Relaxed crystal structures

CaGa2As2O7 (R32), relaxed in HSE06:
{"group": "R32", "cell": {"a": 5.186, "c": 23.73}, "sites": [["Ca", "3a", 0, 0, 0], ["Ga", "6c", 0, 0, 0.4255], ["As", "6c", 0, 0, 0.2324], ["O", "3b", 0, 0, 0.5], ["O", "18f", 0.029, 0.3108, 0.2702]]}

GaAsO4 (P3121), relaxed in HSE06:
{"group": "P3_121", "cell": {"a": 5.087, "c": 11.496}, "sites": [["Ga", "3a", 0.4562, 0, "1/3"], ["As", "3b", 0.4555, 0, "5/6"], ["O", "6c", 0.4021, 0.3088, 0.3859], ["O", "6c", 0.4037, 0.2867, 0.8747]]}

Ga2Al(AsO4)3 (C2), relaxed in HSE06:
{"group": "I2", "cell": {"a": 15.45, "b": 7.605, "c": 5.146, "beta": 89.99}, "sites": [["As", "2a", 0, 0, 0], ["As", "4c", 0.3351, 0.005, 0.0036], ["Ga", "4c", 0.167, 0.2526, -0.0061], ["Al", "2b", 0.5, 0.2548, 0], ["O", "4c", 0.0792, 0.1216, 0.1307], ["O", "4c", 0.9592, 0.8778, 0.2404], ["O", "4c", 0.4143, 0.1303, 0.1244], ["O", "4c", 0.2571, 0.1246, 0.8623], ["O", "4c", 0.2896, 0.8901, 0.2453], ["O", "4c", 0.3797, 0.8758, 0.7764]]}

Ga2BAs2O8(AsO4) (C2), relaxed in HSE06:
{"group": "C2", "cell": {"a": 8.106, "b": 5.105, "c": 11.126, "beta": 90.18}, "sites": [["B", "2a", 0, 0.456, 0], ["Ga", "4c", 0.2253, 0.7477, 0.3224], ["As", "2b", 0, 0.4342, 0.5], ["As", "4c", 0.2286, 0.7519, 0.8507], ["O", "4c", 0.1404, 0.2851, 0.0324], ["O", "4c", 0.029, 0.6144, 0.3756], ["O", "4c", 0.816, 0.0659, 0.7449], ["O", "4c", 0.1607, 0.2427, 0.5346], ["O", "4c", 0.0477, 0.6215, 0.8972], ["O", "4c", 0.8214, 0.0402, 0.2091]]}

Rb2Ga2As2O7 (P-3m1), relaxed in HSE06:
{"group": "P-3m1", "cell": {"a": 5.584, "c": 8.885}, "sites": [["Rb", "2d", "1/3", "2/3", 0.5936], ["As", "2d", "1/3", "2/3", 0.1794], ["Ga", "2c", 0, 0, 0.1985], ["O", "1a", 0, 0, 0], ["O", "6i", 0.1762, 0.3524, 0.2833]]}

Ga2BAs2O8(AsO4) (C2), relaxed in HSE06:
{"group": "I2", "cell": {"a": 14.722, "b": 7.47, "c": 4.812, "beta": 89.61}, "sites": [["As", "2a", 0, 0, 0], ["As", "4c", 0.3464, 0.054, -0.0059], ["Ga", "4c", 0.1657, 0.2817, -0.0074], ["B", "2b", 0.5, 0.2839, 0], ["O", "4c", 0.0848, 0.121, 0.1327], ["O", "4c", 0.9563, 0.887, 0.275], ["O", "4c", 0.429, 0.1783, 0.1388], ["O", "4c", 0.2669, 0.1783, 0.8377], ["O", "4c", 0.2935, 0.9392, 0.2458], ["O", "4c", 0.3949, 0.9134, 0.767]]}

GaAsO4 (C2221), relaxed in HSE06:
{"group": "C222_1", "cell": {"a": 7.238, "b": 7.232, "c": 7.268}, "sites": [["Ga", "4b", 0, 0.1849, 0.25], ["As", "4a", 0.3186, 0, 0], ["O", "8c", 0.1939, 0.0333, 0.1913], ["O", "8c", 0.4535, 0.1841, 0.9597]]}

Ga2BAs2O8(AsO4) (I-4), relaxed in HSE06:
{"group": "I-4", "cell": {"a": 4.786, "c": 22.905}, "sites": [["As", "2a", 0, 0, 0], ["As", "4e", 0, 0, 0.6795], ["Ga", "4f", 0, 0.5, 0.0888], ["B", "2d", 0, 0.5, 0.75], ["O", "8g", 0.1622, 0.2365, 0.042], ["O", "8g", 0.7431, 0.3488, 0.1378], ["O", "8g", 0.6378, 0.7711, 0.2172]]}

GaAsO4 (P-43n), relaxed in HSE06:
{"group": "P-43n", "cell": {"a": 9.085}, "sites": [["As", "6c", 0.25, 0.5, 0], ["Ga", "6d", 0.25, 0, 0.5], ["O", "24i", 0.1346, 0.1475, 0.4265]]}
